Relaxed surfaces of TcRe2I9 (P21/m)

Miller indices refer to the conventional cell with roughly a = 9.3 Å, b = 11.3 Å, c = 8.8 Å, beta = 109.7°. A slab's termination, or an adsorbate's site, needn't be the most stable one. Unless it was free, the lattice is the bulk crystal's, which may come from another functional.

A (010) slab (18 I, 4 Re and 2 Tc atoms), relaxed in r2SCAN+rVV10 with the first 12 atoms held:
24
Lattice="8.8164 0 0 -3.1264 8.7542 0 0 0 25.6729" pbc="T T F"
I 5.01 5.781 5.888
I 0.744 0.382 6.732
I 1.932 7.614 6.956
Re 4.406 7.8 7.671
I -1.111 5.415 8.447
I 3.155 4.04 8.641
Tc 5.121 5.726 8.654
I 6.834 1.297 9.124
Re 4.519 7.602 10.085
I -1.787 8.673 10.431
I 2.022 7.023 10.733
I 5.386 5.34 11.369
I 0.295 3.414 11.818
I 3.66 1.739 12.445
I 7.475 0.075 12.744
Re 1.165 1.151 13.092
I -1.137 7.454 14.045
Tc 0.557 3.018 14.533
I 2.517 4.708 14.558
I 6.789 3.329 14.733
Re 1.282 0.942 15.505
I 3.752 1.133 16.229
I 4.958 8.335 16.444
I 0.655 2.944 17.298

A (010) slab (18 I, 4 Re and 2 Tc atoms), relaxed in HSE06+D4 with the first 12 atoms held:
24
Lattice="8.8164 0 0 -3.1264 8.7542 0 0 0 25.6729" pbc="T T F"
I 5.01 5.781 5.888
I 0.744 0.382 6.732
I 1.932 7.614 6.956
Re 4.406 7.8 7.671
I -1.111 5.415 8.447
I 3.155 4.04 8.641
Tc 5.121 5.726 8.654
I 6.834 1.297 9.124
Re 4.519 7.602 10.085
I -1.787 8.673 10.431
I 2.022 7.023 10.733
I 5.386 5.34 11.369
I 0.278 3.375 11.738
I 3.635 1.745 12.331
I 7.473 0.074 12.678
Re 1.161 1.153 13.031
I -1.136 7.483 13.991
Tc 0.56 3.033 14.427
I 2.488 4.737 14.394
I 6.807 3.335 14.632
Re 1.292 0.993 15.439
I 3.763 1.208 16.104
I 4.956 8.419 16.367
I 0.676 3.048 17.177
